Relaxed surfaces of GaMn3Cr2 (P-3m1)

Miller indices refer to the conventional cell with roughly a = 4.3 Å, c = 5.3 Å. A slab's termination, or an adsorbate's site, needn't be the most stable one. Unless it was free, the lattice is the bulk crystal's, which may come from another functional.

A (11-20) slab (10 Cr, 5 Ga and 15 Mn atoms, net moment 22.6 μB), relaxed in r2SCAN:
30
Lattice="5.3245 0 0 0 7.4847 0 0 0 22.9226" pbc="T T F"
Mn 2.662 0 7.109
Mn 4.413 2.51 7.066
Mn 0.912 4.975 7.066
Ga 0 0 7.208
Cr 1.718 2.462 7.247
Cr 3.607 5.023 7.247
Cr 3.639 1.213 9.287
Mn 0.972 1.274 9.346
Ga 0 3.742 9.272
Mn 2.662 3.742 9.26
Mn 4.353 6.211 9.346
Cr 1.686 6.271 9.287
Ga 0 0 11.461
Mn 2.662 0 11.461
Cr 1.773 2.52 11.461
Mn 4.404 2.491 11.461
Mn 0.92 4.994 11.461
Cr 3.551 4.965 11.461
Cr 3.639 1.213 13.635
Mn 0.972 1.274 13.577
Mn 4.353 6.211 13.577
Cr 1.686 6.271 13.635
Ga 0 3.742 13.651
Mn 2.662 3.742 13.663
Ga 0 0 15.714
Cr 1.718 2.462 15.676
Cr 3.607 5.023 15.676
Mn 2.662 0 15.814
Mn 4.413 2.51 15.857
Mn 0.912 4.975 15.857

A (01-12) slab (10 Cr, 5 Ga and 15 Mn atoms, net moment 23 μB), relaxed in r2SCAN:
30
Lattice="4.3213 0 0 0 9.1854 0 0 0 23.0245" pbc="T T F"
Mn 2.161 1.583 7.094
Mn 2.161 4.614 7.092
Mn 2.161 7.581 7.138
Cr 0 6.173 7.248
Ga 0 9.183 7.223
Cr 0 3.034 7.357
Ga 2.161 3.073 9.315
Mn 0 4.624 9.31
Cr 2.161 9.183 9.252
Mn 0 1.506 9.422
Cr 2.161 6.088 9.358
Mn 0 7.623 9.362
Mn 2.161 1.506 11.512
Cr 0 3.05 11.501
Ga 0 6.099 11.512
Mn 2.161 7.652 11.467
Cr 0 9.148 11.524
Mn 2.161 4.546 11.557
Mn 0 1.507 13.603
Mn 0 4.575 13.662
Cr 2.161 6.11 13.666
Mn 0 7.574 13.715
Ga 2.161 9.124 13.71
Cr 2.161 3.015 13.773
Cr 0 9.164 15.668
Ga 0 3.015 15.801
Cr 0 6.025 15.777
Mn 2.161 1.429 15.93
Mn 2.161 4.617 15.886
Mn 2.161 7.584 15.932

A (0001) slab (4 Cr, 2 Ga and 6 Mn atoms, net moment 9.5 μB), relaxed in r2SCAN with the first 6 atoms held:
12
Lattice="4.3213 0 0 -2.1607 3.7424 0 0 0 24.0003" pbc="T T F"
Cr 0 2.495 9.777
Mn 2.161 1.247 10.607
Ga 0 0 11.536
Mn 0 2.495 12.464
Cr 2.161 1.247 13.295
Mn 0 0 14.198
Mn 0 2.495 7.194
Cr 2.161 1.247 8.09
Mn 0 0 8.737
Cr 0 2.495 15.112
Mn 2.161 1.247 15.956
Ga 0 0 16.792

A (10-10) slab (6 Cr, 3 Ga and 9 Mn atoms, net moment 14.3 μB), relaxed in r2SCAN with the first 6 atoms held:
18
Lattice="4.3213 0 0 0 5.3245 0 0 0 24.2597" pbc="T T F"
Ga 2.161 0 10.882
Mn 2.161 2.662 10.882
Mn 0 0.929 12.13
Cr 0 3.565 12.13
Cr 2.161 1.759 13.377
Mn 2.161 4.396 13.377
Mn 0 2.584 7.143
Ga 0 5.237 7.266
Mn 2.161 0.988 8.338
Cr 2.161 3.639 8.391
Cr 0 1.742 9.635
Mn 0 4.375 9.725
Mn 0 2.651 14.647
Ga 0 5.312 14.597
Cr 2.161 3.665 15.821
Mn 2.161 0.928 15.931
Cr 0 1.848 17.003
Mn 0 4.55 17.132
